Relaxed point defects in TiN4O12 (P21/c)

Each is one defect in a periodic cell, named by the atoms that it adds and removes. Nearby atoms may have rearranged, and its site needn't be the most stable one. Unless it was free, the lattice is the bulk crystal's, which may come from another functional.

S in place of one N atom (N31O96STi8, atomic moments summing to 0.8 μB), loosely relaxed in r2SCAN+rVV10:
136
Lattice="-5.7392 0 8.2086 -9.4718 0 -8.2871 0 -13.2315 0" pbc="T T T"
O -9.756 -2.634 -7.773
O -8.011 -7.557 -6.881
O -10.189 -11.431 -6.405
O -8.181 -0.244 -6.334
N -10.874 -5.844 -6.186
N -7.543 -0.847 -5.513
O -11.483 -12.712 -5.28
O -10.842 -6.55 -5.22
O -6.713 -3.689 -5.234
O -9.446 -9.436 -5.016
O -8.33 -5.145 -4.845
O -6.492 -9.487 -4.702
N -5.412 -10.005 -4.614
Ti -10.766 -10.956 -4.469
N -7.61 -4.261 -4.475
O -8.07 -1.38 -4.44
O -12.036 -2.316 -4.069
O -8.985 -11.837 -3.904
N -9.472 -8.903 -3.842
Ti -6.279 -2.24 -3.833
O -5.076 -10.856 -3.707
O -8.779 -7.993 -3.483
O -10.567 -3.848 -3.457
N -11.69 -3.436 -3.491
O -7.636 -3.731 -3.299
O -6.265 -6.559 -3.189
O -10.343 -9.502 -3.07
O -12.714 -4.023 -2.965
O -5.651 -0.438 -3.045
O -4.96 -3.527 -2.876
N -9.501 -12.401 -2.843
O -10.766 -12.167 -2.756
O -3.137 -12.181 -2.675
O -12.978 -8.415 -2.268
O -5.492 -8.417 -2.284
N -6.175 -7.316 -2.269
O -8.866 -13.041 -2.055
O -11.029 -6.485 -2.129
O -3.723 -6.365 -2.041
O -6.839 -1.778 -1.88
N -6.227 -0.636 -1.893
N -13.494 -0.106 -1.827
O -9.152 -5.537 -1.467
O -1.761 -5.52 -1.536
N -10.408 -5.796 -1.369
O -7.367 -10.123 -1.317
N -3.01 -5.722 -1.319
O -2.278 -2.93 -1.287
O -13.764 -12.413 -1.136
O -6.747 -7.143 -1.11
O -9.53 -2.853 -1.109
O -6.202 -13.101 -0.976
O -4.685 -10.41 -0.892
O -12.216 -10.292 -0.746
O -11.026 -1.289 -0.657
O -3.699 -1.347 -0.7
O -1.802 -10.368 -0.556
O -9.405 -10.4 -0.509
N -8.322 -9.886 -0.457
N -0.736 -9.821 -0.475
O -7.193 -4.256 -0.466
S -14.382 -3.125 -0.429
N -2.991 -2.275 -0.411
Ti -6.015 -8.901 -0.33
Ti -13.651 -8.815 -0.339
O -10.939 -5.203 -0.329
N -10.376 -2.238 -0.318
O -3.416 -5.134 -0.228
Ti -1.541 -4.278 0.122
O -13.091 -3.034 0.132
O -4.215 -8.039 0.209
N -4.707 -10.957 0.274
O -11.909 -7.907 0.284
Ti -9.151 -4.35 0.256
N -12.334 -10.81 0.43
O -7.949 -9.046 0.447
O -0.402 -8.989 0.446
N -6.82 -3.431 0.451
O -5.725 -2.949 0.538
O -4.013 -11.871 0.624
O -10.421 -2.798 0.837
O -2.851 -2.762 0.768
O -11.637 -11.682 0.873
O -1.125 -6.203 0.898
O -8.94 -0.115 0.937
O -1.478 -0.039 0.931
O -5.58 -10.372 1.054
O -13.317 -10.266 1.091
O -8.5 -6.145 1.053
N -4.712 -7.473 1.28
N -12.483 -7.323 1.306
O -7.793 -3.17 1.285
O -5.971 -7.712 1.398
N -8.9 -12.589 1.861
N -1.407 -12.531 1.864
O -8.219 -11.487 1.879
O -4.059 -6.822 2.048
O -11.888 -6.671 2.115
O -1.737 -4.575 2.14
O -6.319 -0.359 2.15
N -9.135 -5.972 2.178
O -9.786 -4.853 2.17
O -12.018 -1.059 2.634
O -10.164 -9.762 2.774
O -2.668 -9.746 2.835
O -4.454 -1.225 2.94
N -5.718 -1.02 2.949
O -9.533 -12.758 2.987
O -9.122 -6.744 3.092
O -6.369 -5.304 3.07
O -4.751 -3.797 3.051
O -7.514 -9.484 3.266
N -5.715 -4.466 3.626
O -10.075 -2.366 3.64
N -3.618 -10.001 3.694
O -4.706 -9.501 3.652
Ti -8.85 -10.991 3.802
O -6.293 -1.641 3.958
O -7.069 -11.868 4.419
N -7.615 -8.898 4.41
O -8.689 -3.864 4.475
N -9.738 -3.287 4.481
O -3.228 -10.844 4.591
Ti -4.551 -2.499 4.642
O -6.971 -7.949 4.759
O -5.882 -4.078 4.842
O -4.306 -6.67 4.936
O -8.505 -9.487 5.167
O -4.163 -0.295 5.254
N -7.62 -12.441 5.46
N -4.253 -7.362 5.909
O -7.011 -13.121 6.242
O -4.968 -2.354 6.549
O -5.497 -10.016 6.885
O -4.938 -7.164 7
O -5.405 -4.511 7.574

S in place of one N atom (N31O96STi8, charge +1), loosely relaxed in HSE06:
136
Lattice="-5.7392 0 8.2086 -9.4718 0 -8.2871 0 -13.2315 0" pbc="T T T"
O -9.758 -2.638 -7.423
O -7.937 -7.704 -6.899
O -10.199 -11.435 -6.398
N -10.879 -5.858 -6.184
O -8.193 -0.192 -6.17
O -6.307 -1.062 -5.496
N -7.554 -0.836 -5.398
O -11.467 -12.721 -5.295
O -10.847 -6.595 -5.263
O -6.725 -3.694 -5.217
O -9.481 -9.441 -5.029
O -8.324 -5.143 -4.846
O -6.548 -9.54 -4.69
N -5.465 -10.021 -4.615
Ti -10.782 -10.949 -4.474
N -7.596 -4.28 -4.466
O -12.012 -2.364 -4.536
O -8.062 -1.406 -4.356
O -9.005 -11.805 -3.889
N -9.514 -8.893 -3.878
Ti -6.275 -2.271 -3.801
O -5.095 -10.853 -3.719
N -11.626 -3.201 -3.64
O -8.835 -7.979 -3.534
O -10.536 -3.644 -3.549
O -7.595 -3.789 -3.289
O -6.182 -6.563 -3.188
O -10.377 -9.476 -3.111
O -5.632 -0.495 -2.996
O -4.922 -3.515 -2.861
N -9.52 -12.364 -2.845
O -10.777 -12.15 -2.776
O -12.61 -3.504 -2.849
O -3.142 -12.137 -2.708
O -13.036 -8.415 -2.305
O -5.469 -8.412 -2.268
N -6.127 -7.311 -2.27
O -11.031 -6.376 -2.166
O -8.893 -12.99 -2.054
O -3.532 -6.401 -2.122
O -6.85 -1.812 -1.876
N -6.233 -0.686 -1.873
N -13.937 -0.817 -1.615
N -10.403 -5.747 -1.376
N -2.885 -5.746 -1.379
O -9.149 -5.539 -1.439
O -7.396 -10.084 -1.322
O -14.327 -7.132 -1.225
O -2.132 -2.857 -1.186
O -6.714 -7.13 -1.137
O -9.459 -2.874 -1.105
O -6.219 -13.164 -0.958
O -12.323 -10.407 -0.909
O -4.726 -10.41 -0.889
O -10.987 -1.352 -0.748
O -3.63 -1.345 -0.666
O -13.89 -0.099 -0.69
O -1.812 -10.354 -0.557
O -9.433 -10.296 -0.546
N -0.733 -9.862 -0.486
N -8.345 -9.821 -0.485
Ti -13.647 -8.896 -0.386
O -7.184 -4.28 -0.44
N -10.323 -2.265 -0.365
N -2.949 -2.269 -0.369
Ti -6.033 -8.896 -0.34
O -10.924 -5.173 -0.339
O -3.358 -5.179 -0.305
S -14.414 -3.025 -0.083
N -12.364 -10.94 0.25
O -11.89 -8.012 0.208
O -4.242 -8.028 0.216
Ti -1.619 -4.3 0.174
N -4.761 -10.955 0.262
Ti -9.134 -4.363 0.271
O -13.096 -2.804 0.294
O -7.958 -8.996 0.409
O -0.381 -9.002 0.389
N -6.814 -3.459 0.459
O -5.731 -2.967 0.527
O -4.082 -11.87 0.608
O -11.683 -11.849 0.61
O -10.388 -2.787 0.794
O -2.929 -2.834 0.777
O -0.953 -6.098 0.927
O -8.959 -0.081 0.948
O -1.447 -0.034 0.941
O -13.239 -10.358 0.998
O -5.621 -10.373 1.03
O -8.501 -6.131 1.089
N -12.428 -7.454 1.244
N -4.746 -7.467 1.265
O -7.762 -3.21 1.3
O -5.988 -7.711 1.378
N -8.939 -12.554 1.859
N -1.393 -12.528 1.871
O -8.292 -11.446 1.866
O -11.826 -6.795 2.03
O -4.11 -6.802 2.024
O -1.925 -4.666 2.138
O -6.304 -0.231 2.092
N -9.143 -5.95 2.192
O -9.787 -4.841 2.164
O -10.239 -9.76 2.773
O -2.67 -9.746 2.833
O -4.438 -1.119 2.811
N -5.703 -0.89 2.863
O -9.553 -12.73 2.978
O -4.786 -3.84 3.01
O -9.138 -6.701 3.109
O -7.581 -9.446 3.234
O -6.373 -5.318 3.341
O -4.714 -9.553 3.592
N -3.627 -10.031 3.651
N -5.701 -4.427 3.725
O -10.089 -2.376 3.65
Ti -8.898 -10.948 3.776
O -6.227 -1.506 3.879
O -7.114 -11.84 4.366
N -7.63 -8.892 4.381
Ti -4.47 -2.401 4.364
O -3.254 -10.882 4.529
O -8.653 -3.774 4.517
N -9.723 -3.252 4.501
O -6.959 -7.974 4.729
O -5.777 -3.876 4.88
O -4.233 -6.563 5.039
O -8.497 -9.474 5.143
N -7.644 -12.394 5.403
O -4.023 -0.649 5.521
N -4.219 -7.315 5.959
O -7.028 -13.07 6.173
O -7.386 -5.482 6.696
O -5.112 -2.039 6.735
O -5.5 -10.14 6.917
O -5.357 -4.265 7.587

S in place of one N atom (N31O96STi8, atomic moments summing to 0.8 μB), loosely relaxed in HSE06:
136
Lattice="-5.7392 0 8.2086 -9.4718 0 -8.2871 0 -13.2315 0" pbc="T T T"
O -9.748 -2.63 -7.802
O -7.995 -7.546 -6.898
O -10.185 -11.437 -6.386
O -8.156 -0.251 -6.332
N -10.876 -5.822 -6.204
N -7.538 -0.859 -5.514
O -11.463 -12.709 -5.28
O -10.867 -6.523 -5.246
O -6.743 -3.701 -5.232
O -9.465 -9.444 -5.029
O -8.342 -5.142 -4.828
O -6.481 -9.516 -4.699
N -5.405 -10.019 -4.613
Ti -10.764 -10.953 -4.473
N -7.624 -4.262 -4.474
O -8.069 -1.384 -4.459
O -12.061 -2.279 -4.037
O -8.996 -11.831 -3.896
N -9.484 -8.901 -3.873
Ti -6.295 -2.256 -3.846
O -5.065 -10.862 -3.718
O -8.796 -7.993 -3.535
O -10.574 -3.784 -3.478
N -11.694 -3.398 -3.501
O -7.637 -3.732 -3.312
O -6.238 -6.599 -3.168
O -10.337 -9.486 -3.099
O -12.696 -4.015 -3.003
O -5.655 -0.469 -3.049
O -4.98 -3.539 -2.903
N -9.513 -12.384 -2.849
O -10.764 -12.141 -2.768
O -3.141 -12.158 -2.688
O -12.986 -8.396 -2.251
O -5.48 -8.433 -2.252
N -6.154 -7.341 -2.249
O -8.893 -13.025 -2.065
O -11 -6.469 -2.131
O -3.686 -6.373 -2.032
O -6.858 -1.788 -1.915
N -6.24 -0.664 -1.918
N -13.491 -0.076 -1.813
O -9.149 -5.527 -1.459
N -10.392 -5.787 -1.371
O -7.368 -10.122 -1.296
N -2.985 -5.724 -1.319
O -2.287 -2.924 -1.276
O -13.817 -12.441 -1.09
O -6.725 -7.164 -1.107
O -9.535 -2.855 -1.089
O -6.216 -13.142 -1.003
O -4.7 -10.422 -0.874
O -12.232 -10.264 -0.757
O -3.68 -1.356 -0.667
O -1.785 -10.307 -0.555
O -11.01 -1.304 -0.626
O -9.396 -10.36 -0.507
N -8.312 -9.872 -0.452
N -0.719 -9.785 -0.469
O -7.208 -4.266 -0.464
S -14.378 -3.129 -0.44
N -2.979 -2.281 -0.397
Ti -6.008 -8.915 -0.316
Ti -13.645 -8.794 -0.34
O -10.924 -5.209 -0.343
N -10.366 -2.25 -0.302
O -3.388 -5.147 -0.24
Ti -1.533 -4.267 0.109
O -13.102 -3.049 0.129
O -4.224 -8.054 0.235
N -4.728 -10.973 0.276
O -11.909 -7.892 0.29
Ti -9.149 -4.356 0.254
N -12.335 -10.786 0.403
O -7.933 -9.043 0.441
O -0.378 -8.97 0.447
N -6.827 -3.459 0.447
O -5.736 -2.992 0.527
O -4.043 -11.885 0.615
O -11.643 -11.66 0.823
O -10.409 -2.816 0.837
O -2.832 -2.767 0.768
O -1.116 -6.18 0.896
O -5.589 -10.397 1.047
O -8.925 -0.095 0.963
O -1.442 -0.037 0.959
O -13.291 -10.245 1.075
O -8.507 -6.146 1.052
N -4.722 -7.495 1.289
N -12.48 -7.313 1.296
O -7.78 -3.202 1.28
O -5.968 -7.738 1.398
N -8.894 -12.579 1.883
N -1.387 -12.531 1.883
O -8.223 -11.486 1.906
O -4.084 -6.843 2.053
O -11.898 -6.662 2.1
O -9.78 -4.863 2.149
O -1.724 -4.565 2.116
N -9.141 -5.974 2.16
O -6.308 -0.373 2.186
O -12.027 -1.081 2.641
O -10.17 -9.769 2.787
O -2.672 -9.765 2.838
O -9.524 -12.749 2.993
O -4.464 -1.233 2.974
N -5.718 -1.032 2.979
O -9.138 -6.738 3.068
O -6.345 -5.308 3.09
O -4.76 -3.798 3.065
O -7.529 -9.485 3.275
O -4.696 -9.547 3.642
N -5.703 -4.47 3.635
O -10.103 -2.38 3.641
N -3.608 -10.023 3.686
Ti -8.851 -10.985 3.805
O -6.289 -1.649 3.97
O -7.087 -11.858 4.434
N -7.629 -8.899 4.404
O -8.717 -3.849 4.472
N -9.765 -3.291 4.472
O -3.211 -10.846 4.58
Ti -4.557 -2.51 4.642
O -6.993 -7.954 4.744
O -5.867 -4.084 4.839
O -4.301 -6.672 4.953
O -8.508 -9.48 5.153
O -4.191 -0.267 5.289
N -7.637 -12.42 5.46
N -4.251 -7.352 5.923
O -7.043 -13.096 6.241
O -4.945 -2.375 6.539
O -7.491 -5.504 6.673
O -5.491 -9.988 6.906
O -4.927 -7.151 7
O -5.408 -4.502 7.569

S in place of one N atom (N31O96STi8, charge -1), loosely relaxed in HSE06:
136
Lattice="-5.7392 0 8.2086 -9.4718 0 -8.2871 0 -13.2315 0" pbc="T T T"
O -7.915 -7.732 -6.891
O -9.59 -3.481 -6.792
O -10.179 -11.447 -6.416
O -8.12 -0.176 -6.239
N -7.522 -0.845 -5.461
O -11.412 -12.748 -5.294
O -10.997 -6.832 -5.18
O -9.47 -9.459 -5.056
O -6.667 -3.793 -5.096
O -6.579 -9.513 -4.713
N -5.496 -10 -4.648
O -8.209 -5.282 -4.63
O -11.974 -2.426 -4.554
Ti -10.778 -10.965 -4.509
O -8.06 -1.396 -4.42
N -7.557 -4.338 -4.33
O -8.99 -11.797 -3.906
N -9.521 -8.899 -3.911
O -5.128 -10.833 -3.755
Ti -6.298 -2.255 -3.799
N -11.648 -3.274 -3.662
O -8.825 -8.004 -3.555
O -10.57 -3.759 -3.542
O -10.411 -9.459 -3.16
O -6.102 -6.53 -3.193
O -7.64 -3.711 -3.22
O -5.629 -0.461 -3.022
N -9.508 -12.351 -2.859
O -12.645 -3.545 -2.881
O -10.758 -12.125 -2.785
O -3.197 -12.094 -2.752
O -4.979 -3.475 -2.79
O -13.053 -8.399 -2.317
O -5.447 -8.399 -2.274
N -6.081 -7.284 -2.28
O -8.882 -12.981 -2.068
O -11.033 -6.401 -2.125
O -3.544 -6.379 -2.006
O -6.874 -1.732 -1.881
N -6.228 -0.626 -1.897
O -7.388 -10.077 -1.372
O -9.167 -5.506 -1.431
N -10.414 -5.748 -1.348
N -2.851 -5.742 -1.257
O -14.343 -7.148 -1.201
O -6.695 -7.105 -1.162
O -9.548 -2.852 -1.074
O -2.011 -2.89 -1.095
O -13.886 -13.179 -1.048
O -6.197 -13.088 -0.993
O -12.334 -10.396 -0.952
O -4.716 -10.371 -0.9
O -9.433 -10.3 -0.626
O -1.831 -10.319 -0.582
N -8.348 -9.817 -0.551
O -3.54 -1.405 -0.612
O -11.016 -1.292 -0.624
N -0.745 -9.838 -0.505
Ti -13.652 -8.894 -0.405
Ti -6.037 -8.873 -0.357
O -7.217 -4.247 -0.437
O -10.934 -5.189 -0.304
N -2.805 -2.297 -0.283
N -10.386 -2.24 -0.295
O -3.295 -5.178 -0.197
N -12.364 -10.948 0.198
N -4.762 -10.93 0.247
O -11.884 -8.024 0.188
O -7.986 -8.987 0.347
O -4.274 -8.044 0.278
Ti -9.156 -4.327 0.282
Ti -1.385 -4.322 0.317
O -13.319 -2.633 0.291
O -0.372 -9.031 0.407
N -6.838 -3.411 0.45
O -11.658 -11.84 0.547
O -5.752 -2.932 0.509
O -4.056 -11.818 0.602
S -14.013 -3.86 0.596
O -10.431 -2.806 0.847
O -2.724 -2.768 0.892
O -8.94 -0.08 0.931
O -13.246 -10.39 0.957
O -5.663 -10.383 0.992
O -1.358 -0.09 0.956
O -0.959 -6.216 1.086
O -8.517 -6.119 1.077
N -12.411 -7.48 1.24
N -4.816 -7.488 1.313
O -7.792 -3.141 1.279
O -6.072 -7.715 1.351
N -8.943 -12.543 1.834
O -8.321 -11.421 1.832
N -1.337 -12.568 1.867
O -11.793 -6.839 2.027
O -6.24 -0.17 1.96
O -4.217 -6.86 2.121
N -1.551 -6.032 2.212
N -9.131 -5.938 2.194
O -9.761 -4.822 2.194
O -2.155 -4.924 2.264
O -10.28 -9.742 2.732
O -12.016 -1.107 2.682
O -4.407 -1.086 2.711
O -2.685 -9.805 2.769
N -5.653 -0.836 2.755
O -9.563 -12.719 2.948
O -4.837 -3.755 3.014
O -9.12 -6.701 3.102
O -7.615 -9.433 3.194
O -6.436 -5.211 3.344
O -4.718 -9.584 3.549
N -3.629 -10.06 3.611
Ti -8.924 -10.933 3.743
N -5.752 -4.316 3.734
O -10.099 -2.382 3.709
O -6.217 -1.394 3.772
O -7.159 -11.797 4.34
N -7.659 -8.875 4.343
Ti -4.46 -2.296 4.41
O -3.246 -10.879 4.511
O -8.697 -3.778 4.634
N -9.756 -3.246 4.59
O -6.968 -7.974 4.692
O -5.835 -3.778 4.883
O -8.54 -9.443 5.098
O -4.289 -6.541 5.06
O -3.695 -0.6 5.273
N -7.689 -12.343 5.39
N -4.251 -7.301 5.967
O -7.079 -12.98 6.183
O -5.17 -1.749 6.258
N -4.429 -0.715 6.335
O -7.353 -5.556 6.779
O -5.532 -10.078 6.864
O -5.405 -4.296 7.65

As in place of one Ti atom (AsN32O96Ti7, charge +1), loosely relaxed in r2SCAN+rVV10:
136
Lattice="-5.7392 0 8.2086 -9.4718 0 -8.2871 0 -13.2315 0" pbc="T T T"
O -9.706 -3.107 -6.949
N -10.822 -12.405 -6.32
O -10.212 -11.292 -6.157
O -8.189 -0.133 -6.211
N -10.969 -5.947 -6.012
N -7.561 -0.818 -5.447
O -11.542 -12.703 -5.181
O -9.15 -9.095 -5.224
O -6.728 -3.754 -5.211
O -10.927 -6.717 -5.094
O -8.293 -5.256 -4.783
O -6.55 -9.468 -4.696
N -5.468 -9.987 -4.633
O -11.971 -2.389 -4.583
N -7.604 -4.337 -4.433
O -8.082 -1.373 -4.381
As -11.099 -11.192 -4.2
N -9.34 -8.862 -4.082
O -9.233 -11.957 -3.884
Ti -6.296 -2.284 -3.829
O -5.121 -10.849 -3.741
N -11.604 -3.239 -3.681
O -10.511 -3.725 -3.608
O -10.58 -9.705 -3.447
O -7.637 -3.784 -3.271
O -8.917 -8.161 -3.23
O -6.119 -6.532 -3.239
O -5.614 -0.498 -3.043
O -12.579 -3.512 -2.855
N -9.644 -12.485 -2.762
O -4.957 -3.483 -2.817
O -3.161 -12.159 -2.74
O -10.948 -12.249 -2.615
O -13.049 -8.379 -2.417
O -5.381 -8.396 -2.316
N -6.065 -7.294 -2.319
O -11.055 -6.385 -2.165
O -3.458 -6.39 -2.106
O -8.984 -13.086 -1.985
O -6.895 -1.772 -1.896
N -13.87 -0.699 -1.922
N -6.235 -0.657 -1.909
O -7.317 -10.117 -1.428
N -10.423 -5.75 -1.366
O -9.158 -5.532 -1.438
O -14.286 -7.049 -1.288
N -2.827 -5.755 -1.308
O -6.69 -7.132 -1.186
O -9.561 -2.856 -1.078
O -1.978 -2.87 -1.051
O -13.823 -13.155 -1.011
O -6.211 -13.105 -1.004
O -12.289 -10.347 -0.971
O -4.651 -10.415 -0.928
O -9.403 -10.336 -0.736
O -11.173 -1.398 -0.681
N -8.306 -9.857 -0.614
O -3.537 -1.358 -0.639
O -1.766 -10.401 -0.492
N -0.708 -9.833 -0.489
Ti -13.619 -8.814 -0.466
O -14.821 -4.224 -0.465
Ti -5.992 -8.903 -0.392
O -7.205 -4.222 -0.443
O -10.949 -5.187 -0.31
N -10.466 -2.299 -0.317
N -2.853 -2.279 -0.282
O -3.352 -5.203 -0.242
O -11.806 -8.008 0.119
N -4.701 -10.962 0.235
N -12.355 -10.883 0.202
O -4.217 -8.041 0.21
O -7.962 -9.038 0.314
Ti -9.151 -4.349 0.295
Ti -1.567 -4.341 0.338
O -0.355 -8.942 0.373
N -14.469 -3.361 0.426
N -6.848 -3.366 0.452
O -13.391 -2.84 0.487
O -5.768 -2.848 0.513
O -4.01 -11.874 0.601
O -11.666 -11.787 0.586
O -10.508 -2.85 0.844
O -13.261 -10.296 0.937
O -2.892 -2.821 0.887
O -9.011 -0.104 0.886
O -1.356 -13.124 1.03
O -5.591 -10.38 0.997
O -8.481 -6.136 1.079
O -0.883 -6.122 1.141
O -13.597 -7.587 1.219
N -12.32 -7.416 1.167
O -6.016 -7.731 1.341
N -4.753 -7.499 1.277
O -7.82 -3.12 1.293
N -8.971 -12.567 1.802
O -8.322 -11.445 1.794
O -11.681 -6.806 1.974
O -6.333 -0.207 1.999
O -4.126 -6.878 2.09
N -9.088 -5.962 2.22
O -9.738 -4.84 2.229
O -2.16 -4.838 2.282
O -12.054 -1.094 2.643
O -10.239 -9.732 2.742
O -4.449 -1.105 2.709
O -2.852 -10.064 2.822
N -5.713 -0.864 2.788
O -9.575 -12.747 2.943
O -4.851 -3.773 3.033
O -9.057 -6.734 3.132
O -7.582 -9.449 3.204
O -6.441 -5.26 3.416
O -4.871 -9.654 3.649
O -10.094 -2.4 3.639
Ti -8.902 -10.972 3.74
N -3.808 -10.177 3.686
N -5.748 -4.356 3.788
O -6.242 -1.43 3.842
O -7.114 -11.828 4.329
N -7.617 -8.914 4.377
Ti -4.461 -2.31 4.422
N -9.724 -3.235 4.55
O -8.638 -3.735 4.623
O -3.424 -10.991 4.682
O -6.918 -8.01 4.745
O -4.239 -6.492 4.935
O -5.792 -3.815 4.958
O -8.498 -9.505 5.14
O -3.783 -0.528 5.225
N -7.639 -12.384 5.394
N -4.215 -7.245 5.861
O -7.003 -13.014 6.193
O -5.059 -1.807 6.368
O -7.304 -5.524 6.822
O -5.498 -10.061 6.852

As in place of one Ti atom (AsN32O96Ti7, charge -1), loosely relaxed in r2SCAN+rVV10:
136
Lattice="-5.7392 0 8.2086 -9.4718 0 -8.2871 0 -13.2315 0" pbc="T T T"
O -10.151 -11.747 -7.193
O -9.762 -3.219 -6.851
O -8.162 -0.188 -6.221
N -11.067 -5.943 -5.982
O -11.288 -12.726 -5.579
N -7.548 -0.854 -5.44
O -11.046 -6.691 -5.054
O -6.678 -3.783 -5.146
O -6.537 -9.479 -4.775
O -8.284 -5.252 -4.761
N -5.46 -9.995 -4.699
O -9.095 -8.679 -4.714
As -10.676 -10.96 -4.616
O -11.957 -2.362 -4.581
N -7.591 -4.344 -4.396
O -8.088 -1.44 -4.398
O -5.102 -10.828 -3.781
Ti -6.312 -2.274 -3.784
O -8.52 -11.858 -3.73
N -11.59 -3.211 -3.686
O -10.506 -3.723 -3.628
N -9.357 -8.746 -3.512
O -6.136 -6.471 -3.193
O -7.654 -3.777 -3.24
O -10.61 -12.162 -3.094
O -10.37 -9.519 -3.124
O -5.632 -0.492 -2.995
N -9.301 -12.411 -2.922
O -12.553 -3.464 -2.836
O -4.97 -3.504 -2.772
O -3.167 -12.095 -2.75
O -8.744 -8.141 -2.624
O -13.036 -8.4 -2.391
O -5.56 -8.415 -2.332
N -6.112 -7.241 -2.277
O -11.065 -6.358 -2.174
O -3.448 -6.462 -2.118
O -8.976 -13.146 -2.015
O -6.899 -1.785 -1.854
N -6.249 -0.663 -1.86
N -13.847 -0.647 -1.898
N -10.445 -5.736 -1.36
O -1.581 -5.565 -1.368
O -9.189 -5.476 -1.427
O -7.346 -10.278 -1.274
O -14.308 -7.097 -1.267
N -2.843 -5.807 -1.315
O -6.616 -7.015 -1.104
O -13.816 -13.119 -0.978
O -12.373 -10.445 -0.982
O -4.712 -10.37 -0.961
O -1.998 -2.88 -1.027
O -9.657 -2.842 -1.045
O -6.219 -13.123 -0.949
O -1.932 -10.088 -0.656
O -3.637 -1.441 -0.686
O -9.443 -10.435 -0.601
O -11.283 -1.404 -0.617
N -8.361 -9.928 -0.537
N -0.806 -9.696 -0.547
Ti -13.655 -8.878 -0.455
Ti -6.083 -8.9 -0.384
O -14.885 -4.209 -0.446
O -7.268 -4.168 -0.406
O -10.984 -5.216 -0.28
O -3.401 -5.243 -0.275
N -10.558 -2.293 -0.272
N -2.935 -2.332 -0.298
O -11.828 -8.063 0.118
N -12.402 -10.943 0.205
N -4.72 -10.927 0.201
O -4.295 -8.018 0.205
O -8.039 -8.978 0.285
Ti -9.221 -4.33 0.319
O -0.376 -8.94 0.405
Ti -1.63 -4.366 0.355
O -4.016 -11.84 0.532
N -14.536 -3.407 0.502
N -6.922 -3.333 0.512
O -11.708 -11.842 0.596
O -13.457 -2.887 0.594
O -5.844 -2.814 0.592
O -10.574 -2.855 0.889
O -3.018 -2.894 0.856
O -1.35 -0.579 0.867
O -8.995 -0.149 0.894
O -5.589 -10.357 0.994
O -13.273 -10.324 0.959
O -8.508 -6.107 1.094
O -13.615 -7.643 1.23
N -12.344 -7.473 1.165
O -0.958 -6.129 1.179
N -4.827 -7.477 1.267
O -6.081 -7.745 1.364
O -7.897 -3.108 1.354
N -1.265 -12.765 1.498
N -8.956 -12.598 1.798
O -8.294 -11.485 1.778
O -11.697 -6.852 1.963
O -6.321 -0.19 2.006
O -4.212 -6.811 2.054
N -9.123 -5.957 2.232
O -9.794 -4.849 2.254
O -2.261 -4.829 2.275
O -2.9 -9.538 2.489
O -10.224 -9.767 2.662
O -12.024 -1.095 2.7
O -4.428 -1.053 2.726
N -5.688 -0.827 2.802
O -9.57 -12.753 2.937
O -7.554 -9.467 3.122
O -9.081 -6.74 3.135
O -4.845 -3.715 3.063
N -3.617 -9.96 3.421
O -6.444 -5.186 3.456
O -4.763 -9.637 3.645
Ti -8.896 -10.955 3.704
O -10.091 -2.398 3.7
N -5.736 -4.29 3.826
O -6.219 -1.388 3.862
O -3.041 -10.86 4.246
O -7.112 -11.803 4.319
N -7.607 -8.88 4.266
Ti -4.426 -2.239 4.452
O -6.906 -7.971 4.613
N -9.74 -3.252 4.6
O -8.656 -3.765 4.666
O -8.524 -9.42 5.027
O -4.254 -6.521 4.965
O -5.769 -3.758 4.999
O -3.774 -0.457 5.246
N -7.644 -12.339 5.389
N -4.219 -7.287 5.885
O -7.024 -12.972 6.196
O -5.016 -1.776 6.39
O -5.593 -9.985 6.809
